Relaxed structures: Fm-3m Cu(100) on Fm-3m CaO(100)

9 cells of Cu(100) on 5 of CaO(100), with [01-1] along [01-3]; the film is strained by +0.1% and +0.1% in the plane and −0.1% along its normal. The learned potential PET-MAD placed the film on the substrate, for up to three pairs of terminations. DFT then relaxed up to 6 Å on each side of the interface, with the rest of the substrate held and the rest of the film rigid, and the same atoms of each slab alone.

The interface (Ca40Cu63O40), relaxed in r2SCAN+rVV10:
143
Lattice="3.3892 6.7783 0 -6.7783 3.3892 0 0 0 43.2" pbc="T T F"
Ca -1.694 1.692 6.711
O -3.39 3.386 6.742
O -0.001 3.386 6.742
Ca -5.083 5.081 6.711
Ca -1.694 5.081 6.711
Ca 1.696 5.081 6.711
O -3.39 6.775 6.742
O -0.001 6.775 6.742
O 3.389 6.775 6.742
Ca -1.694 8.47 6.711
O -1.695 1.694 9.087
Ca -6.778 3.388 9.077
Ca -3.389 3.388 9.077
Ca 0.001 3.388 9.077
O -5.085 5.084 9.087
O -1.695 5.084 9.087
O 1.694 5.084 9.087
Ca -3.389 6.777 9.077
Ca 0.001 6.777 9.077
O -1.695 8.473 9.087
O 0 0 11.469
Ca -1.695 1.695 11.469
O -3.389 3.389 11.469
O 0 3.389 11.469
Ca -5.084 5.084 11.469
Ca -1.695 5.084 11.469
Ca 1.695 5.084 11.469
O -3.389 6.778 11.469
O 0 6.778 11.469
Ca -1.695 8.473 11.469
Ca 0 0 13.865
O -1.695 1.695 13.865
Ca -3.389 3.389 13.865
Ca 0 3.389 13.865
O -5.084 5.084 13.865
O -1.695 5.084 13.865
O 1.695 5.084 13.865
Ca -3.389 6.778 13.865
Ca 0 6.778 13.865
O -1.695 8.473 13.865
O 0 0 16.262
Ca -1.695 1.695 16.262
O -3.389 3.389 16.262
O 0 3.389 16.262
Ca -5.084 5.084 16.262
Ca -1.695 5.084 16.262
Ca 1.695 5.084 16.262
O -3.389 6.778 16.262
O 0 6.778 16.262
Ca -1.695 8.473 16.262
Ca 0 0 18.658
O -1.695 1.695 18.658
Ca -3.389 3.389 18.658
Ca 0 3.389 18.658
O -5.084 5.084 18.658
O -1.695 5.084 18.658
O 1.695 5.084 18.658
Ca -3.389 6.778 18.658
Ca 0 6.778 18.658
O -1.695 8.473 18.658
O 0.002 3.377 21.031
Ca -5.08 5.08 21.043
Ca -1.687 5.086 21.029
Ca 1.706 5.083 21.009
O -3.374 6.78 21.037
O 0.012 6.803 21.049
Ca -1.684 1.701 21.059
O -6.763 3.391 21.052
O -3.387 3.372 21.061
Ca -1.682 8.467 21.059
O -1.695 5.109 23.314
O 1.728 5.081 23.264
Ca -3.358 3.427 23.436
Ca 0.054 3.418 23.404
O -5.114 5.053 23.384
Ca 0.015 6.719 23.425
Ca -3.394 6.777 23.413
Ca 3.379 6.767 23.421
O -1.641 1.751 23.501
O -1.64 8.426 23.511
Cu -1.404 2.097 25.689
Cu -1.444 8.219 25.656
Cu -5.662 4.686 25.872
Cu -2.359 5.737 26.031
Cu -0.199 4.529 26.126
Cu -4.66 6.942 26.119
Cu -3.656 9.207 26.133
Cu -3.485 3.506 26.197
Cu 0.838 6.773 26.162
Cu -0.756 0.719 27.74
Cu -3.042 1.754 27.747
Cu 0.387 2.848 27.731
Cu -5.27 2.96 27.735
Cu -2.929 7.477 27.736
Cu -1.828 3.983 27.811
Cu -4.086 5.219 27.786
Cu -0.784 6.299 27.812
Cu 1.501 5.157 27.852
Cu -3.565 3.478 29.548
Cu -5.811 4.616 29.549
Cu -3.555 9.149 29.543
Cu -1.307 2.328 29.561
Cu -0.172 4.585 29.57
Cu -2.427 5.738 29.567
Cu -4.675 6.869 29.554
Cu 0.951 6.874 29.558
Cu -1.31 8.02 29.555
Cu -0.735 0.656 31.351
Cu -2.995 1.785 31.351
Cu -5.254 2.915 31.351
Cu 0.395 2.915 31.351
Cu -1.865 4.045 31.351
Cu -4.124 5.174 31.351
Cu 1.524 5.174 31.351
Cu -0.735 6.304 31.351
Cu -2.995 7.434 31.351
Cu -1.3 2.351 33.102
Cu -3.56 3.48 33.102
Cu -5.819 4.61 33.102
Cu -0.171 4.61 33.102
Cu -2.43 5.74 33.102
Cu -4.689 6.87 33.102
Cu 0.959 6.869 33.102
Cu -1.3 7.999 33.102
Cu -3.56 9.129 33.102
Cu -0.738 0.654 34.877
Cu -2.997 1.783 34.877
Cu -5.256 2.913 34.877
Cu 0.392 2.913 34.877
Cu -1.867 4.043 34.877
Cu -4.127 5.173 34.877
Cu 1.522 5.172 34.877
Cu -0.738 6.302 34.877
Cu -2.997 7.432 34.877
Cu -1.302 2.347 36.593
Cu -3.561 3.477 36.593
Cu -5.821 4.607 36.593
Cu -0.172 4.607 36.593
Cu -2.432 5.736 36.593
Cu -4.691 6.866 36.593
Cu 0.958 6.866 36.593
Cu -1.302 7.996 36.593
Cu -3.561 9.126 36.593

The strained slab of Fm-3m Cu(100) alone (Cu63), relaxed in r2SCAN+rVV10:
63
Lattice="3.3892 6.7783 0 -6.7783 3.3892 0 0 0 24" pbc="T T F"
Cu -1.276 2.344 6.7
Cu -3.535 3.474 6.7
Cu -5.794 4.604 6.7
Cu -0.146 4.603 6.7
Cu -2.406 5.734 6.7
Cu -4.665 6.864 6.7
Cu 0.982 6.863 6.7
Cu -1.277 7.994 6.7
Cu -3.536 9.123 6.7
Cu -0.711 0.65 8.425
Cu -2.971 1.78 8.425
Cu -5.23 2.91 8.425
Cu 0.419 2.909 8.425
Cu -1.841 4.039 8.425
Cu -4.1 5.169 8.425
Cu 1.548 5.169 8.425
Cu -0.711 6.299 8.425
Cu -2.971 7.429 8.425
Cu -1.276 2.345 10.205
Cu -3.535 3.474 10.205
Cu -5.795 4.604 10.205
Cu -0.146 4.604 10.205
Cu -2.406 5.734 10.205
Cu -4.665 6.864 10.205
Cu 0.984 6.864 10.205
Cu -1.276 7.993 10.205
Cu -3.535 9.123 10.205
Cu -0.711 0.65 12
Cu -2.97 1.78 12
Cu -5.23 2.91 12
Cu 0.419 2.91 12
Cu -1.841 4.039 12
Cu -4.1 5.169 12
Cu 1.549 5.169 12
Cu -0.711 6.299 12
Cu -2.97 7.429 12
Cu -1.276 2.345 13.752
Cu -3.535 3.475 13.752
Cu -5.795 4.605 13.752
Cu -0.146 4.605 13.752
Cu -2.406 5.734 13.752
Cu -4.665 6.864 13.752
Cu 0.984 6.864 13.752
Cu -1.276 7.994 13.752
Cu -3.535 9.124 13.752
Cu -0.713 0.648 15.527
Cu -2.972 1.778 15.527
Cu -5.232 2.908 15.527
Cu 0.417 2.908 15.527
Cu -1.843 4.037 15.527
Cu -4.102 5.167 15.527
Cu 1.546 5.167 15.527
Cu -0.713 6.297 15.527
Cu -2.972 7.427 15.527
Cu -1.277 2.342 17.243
Cu -3.537 3.472 17.243
Cu -5.796 4.601 17.243
Cu -0.148 4.601 17.243
Cu -2.407 5.731 17.243
Cu -4.667 6.861 17.243
Cu 0.982 6.861 17.243
Cu -1.277 7.991 17.243
Cu -3.537 9.12 17.243
